Relaxed crystal structures

NaCoH4 (Cmcm), relaxed in PBE:
{"group": "Cmcm", "cell": {"a": 3.11, "b": 12.376, "c": 5.039}, "sites": [["Na", "4c", 0, 0.3687, 0.25], ["Co", "4c", 0, 0.0857, 0.25], ["H", "4a", 0, 0, 0], ["H", "4c", 0, 0.6218, 0.25], ["H", "8f", 0, 0.1772, 0.0607]]}

NaTiH5 (P4/n), relaxed in PBE:
{"group": "P4/n", "origin": 2, "cell": {"a": 4.5, "c": 5.576}, "sites": [["Na", "2b", 0.25, 0.75, 0.5], ["Ti", "2c", 0.25, 0.25, 0.0384], ["H", "2c", 0.25, 0.25, 0.3598], ["H", "8g", 0.0389, 0.9188, 0.1581]]}

NaNb2H7 (Cmcm), relaxed in PBE:
{"group": "Cmcm", "cell": {"a": 4.68, "b": 15.067, "c": 4.645}, "sites": [["Na", "4c", 0, 0.2485, 0.25], ["Nb", "4c", 0, 0.5798, 0.25], ["Nb", "4c", 0, 0.9361, 0.25], ["H", "4c", 0, 0.7021, 0.25], ["H", "8e", 0.2665, 0, 0], ["H", "16h", 0.2445, 0.1375, 0.5147]]}

NaVH5 (P4/nmm), relaxed in PBE:
{"group": "P4/nmm", "origin": 2, "cell": {"a": 4.398, "c": 5.32}, "sites": [["Na", "2a", 0.75, 0.25, 0], ["V", "2c", 0.25, 0.25, 0.4656], ["H", "2c", 0.25, 0.25, 0.1504], ["H", "8j", 0.0154, 0.0154, 0.6718]]}

NaV2H7 (Cmcm), relaxed in PBE:
{"group": "Cmcm", "cell": {"a": 4.346, "b": 14.605, "c": 4.327}, "sites": [["Na", "4c", 0, 0.248, 0.25], ["V", "4c", 0, 0.5772, 0.25], ["V", "4c", 0, 0.9404, 0.25], ["H", "4c", 0, 0.6939, 0.25], ["H", "8e", 0.2677, 0, 0], ["H", "16h", 0.2427, 0.1309, 0.5179]]}

NaTaH6 (P4/nbm), relaxed in PBE:
{"group": "P4/nbm", "origin": 2, "cell": {"a": 4.622, "c": 6.025}, "sites": [["Na", "2d", 0.75, 0.25, 0.5], ["Ta", "2a", 0.25, 0.25, 0], ["H", "4g", 0.25, 0.25, 0.3175], ["H", "8m", 0.0794, 0.9206, 0.1401]]}

NaTaH6 (P-6m2), relaxed in PBE:
{"group": "P-6m2", "cell": {"a": 5.591, "c": 3.009}, "sites": [["Ta", "1a", 0, 0, 0], ["Na", "1c", "1/3", "2/3", 0], ["H", "3k", 0.1283, 0.8717, 0.5], ["H", "3j", 0.8168, 0.1832, 0]]}

NaMoH5 (P4/nmm), relaxed in PBE:
{"group": "P4/nmm", "origin": 2, "cell": {"a": 4.562, "c": 5.308}, "sites": [["Na", "2a", 0.75, 0.25, 0], ["Mo", "2c", 0.25, 0.25, 0.4611], ["H", "2c", 0.25, 0.25, 0.1393], ["H", "8j", 0.0115, 0.0115, 0.6792]]}

NaTa2H7 (Cmcm), relaxed in PBE:
{"group": "Cmcm", "cell": {"a": 4.656, "b": 15.094, "c": 4.618}, "sites": [["Na", "4c", 0, 0.2484, 0.25], ["Ta", "4c", 0, 0.5795, 0.25], ["Ta", "4c", 0, 0.9371, 0.25], ["H", "4c", 0, 0.7024, 0.25], ["H", "8e", 0.2684, 0, 0], ["H", "16h", 0.2431, 0.1366, 0.5165]]}
